Relaxed structures: In0.0625Ga0.9375P/GaAs0.1875P0.625Sb0.1875 on AlAs0.4375P0.5625(001)

Each layer is strained to the substrate's lattice, and an alloy is one quasirandom cell.

Bulk In0.0625Ga0.9375P, strained in its (001) plane (In0.0625Ga0.9375P), relaxed in r2SCAN+rVV10:
{"group": "P-4m2", "cell": {"a": 7.852, "c": 10.767}, "sites": [["Ga", "1b", 0.5, 0.5, 0], ["Ga", "1c", 0.5, 0.5, 0.5], ["Ga", "1d", 0, 0, 0.5], ["Ga", "2g", 0, 0.5, 0.4995], ["Ga", "2g", 0, 0.5, 0.9994], ["Ga", "8l", 0.2521, 0.2522, 0.7476], ["In", "1a", 0, 0, 0], ["P", "4j", 0, 0.25, 0.375], ["P", "4j", 0, 0.2618, 0.8672], ["P", "4k", 0.2499, 0.5, 0.125], ["P", "4k", 0.2517, 0.5, 0.6226]]}

Bulk GaAs0.1875P0.625Sb0.1875, strained in its (001) plane (3 As, 16 Ga, 10 P and 3 Sb atoms), relaxed in r2SCAN+rVV10:
32
Lattice="7.8517 0 0 0 7.8517 0 0 0 11.274" pbc="T T T"
Ga 4.057 3.933 0.592
Ga 7.7 4.07 0.715
Ga 4.006 7.836 0.692
Ga 7.785 7.735 0.818
Sb 1.984 3.949 2.128
P 5.847 3.957 2.133
As 1.996 7.816 2.142
P 5.86 7.823 2.143
Ga 5.849 1.947 3.446
Ga 5.859 5.906 3.512
Ga 2.009 1.876 3.635
Ga 1.978 5.964 3.703
P 3.988 1.932 4.929
As 7.794 1.935 4.932
P 3.981 5.917 4.931
P 7.788 5.92 4.935
Ga 4.051 3.946 6.211
Ga 7.71 3.971 6.281
Ga 3.995 7.825 6.305
Ga 7.779 7.81 6.373
Sb 1.984 3.949 7.732
P 5.85 3.959 7.717
As 1.992 7.81 7.731
P 5.856 7.826 7.725
Ga 5.785 1.953 8.996
Ga 5.868 5.913 9.125
Ga 2.122 1.866 9.203
Ga 1.965 5.965 9.325
P 4.019 1.929 10.564
Sb 7.812 1.943 10.568
P 3.982 5.917 10.569
P 7.783 5.935 10.574

A superlattice of the two layers (5 As, 46 Ga, 2 In, 39 P and 4 Sb atoms), relaxed in r2SCAN:
96
Lattice="7.8517 0 0 0 7.8517 0 0 0 33.0647" pbc="T T T"
Ga 3.933 3.913 0.645
Ga 7.844 3.963 0.646
Ga 3.96 0.011 0.68
In 7.82 7.809 0.675
P 1.964 3.929 1.991
P 5.888 3.929 2.008
P 2.056 0.001 2.07
P 5.795 0.001 2.13
Ga 1.973 1.98 3.367
Ga 5.879 1.99 3.39
Ga 1.988 5.876 3.371
Ga 5.864 5.865 3.394
P 0.005 1.967 4.705
P 3.921 1.98 4.721
P 0.005 5.888 4.697
P 3.921 5.875 4.735
Ga 0.001 0 6.046
Ga 0.003 3.929 6.045
Ga 3.924 0.005 6.051
Ga 3.922 3.924 6.051
P 1.962 0.002 7.394
P 5.888 0.002 7.395
P 1.974 3.927 7.369
P 5.875 3.927 7.37
Ga 1.976 1.983 8.714
Ga 5.872 1.981 8.72
Ga 1.977 5.872 8.713
Ga 5.87 5.874 8.72
P 0.003 2.058 10.006
P 0.003 5.796 10.005
P 3.917 1.966 10.085
P 3.918 5.889 10.087
In 0.016 0.001 11.433
Ga 3.907 0.002 11.433
Ga 0.002 3.927 11.431
Ga 3.92 3.927 11.436
P 5.79 0.002 12.823
P 1.961 3.928 12.796
P 5.887 3.927 12.775
P 2.057 0.002 12.891
Ga 5.865 1.961 14.122
Ga 5.868 5.893 14.119
Ga 1.982 1.989 14.181
Ga 1.98 5.867 14.179
P 3.953 1.975 15.514
P 7.82 1.953 15.462
P 3.954 5.88 15.499
P 7.82 5.902 15.47
Ga 7.814 0.009 16.838
Ga 4.051 3.935 16.823
Ga 7.722 3.921 16.776
Ga 3.962 7.844 16.843
P 5.889 -0.001 18.206
Sb 1.95 3.927 18.282
P 5.898 3.93 18.256
As 1.963 7.849 18.269
Ga 5.855 1.935 19.571
Ga 5.905 5.921 19.585
Ga 2.011 1.875 19.795
Ga 1.946 5.975 19.804
P 3.991 5.923 20.992
P 4 1.931 21.059
As 7.79 1.931 21.069
P 7.786 5.929 21.063
Ga 4.056 3.964 22.315
Ga 7.708 3.975 22.4
Ga 4.002 7.812 22.409
Ga 7.779 7.811 22.5
Sb 1.988 3.953 23.847
P 5.85 3.964 23.833
As 1.996 7.806 23.842
P 5.857 7.818 23.838
Ga 5.79 1.947 25.103
Ga 5.874 5.915 25.242
Ga 2.121 1.861 25.315
Ga 1.963 5.97 25.442
P 4.025 1.915 26.665
Sb 7.809 1.937 26.693
P 3.987 5.926 26.672
P 7.78 5.938 26.702
Ga 4.061 3.93 27.932
Ga 7.694 4.071 28.115
Ga 4.014 7.832 28.088
Ga 7.767 7.731 28.235
Sb 2.014 3.945 29.472
P 5.813 3.958 29.5
As 2.001 7.803 29.529
P 5.845 7.814 29.586
Ga 5.819 1.982 30.849
Ga 5.822 5.86 30.938
Ga 2.031 1.883 30.983
Ga 2.019 5.935 31.072
As 7.819 2.038 32.24
P 7.82 5.802 32.247
P 3.957 1.947 32.347
P 3.955 5.901 32.41
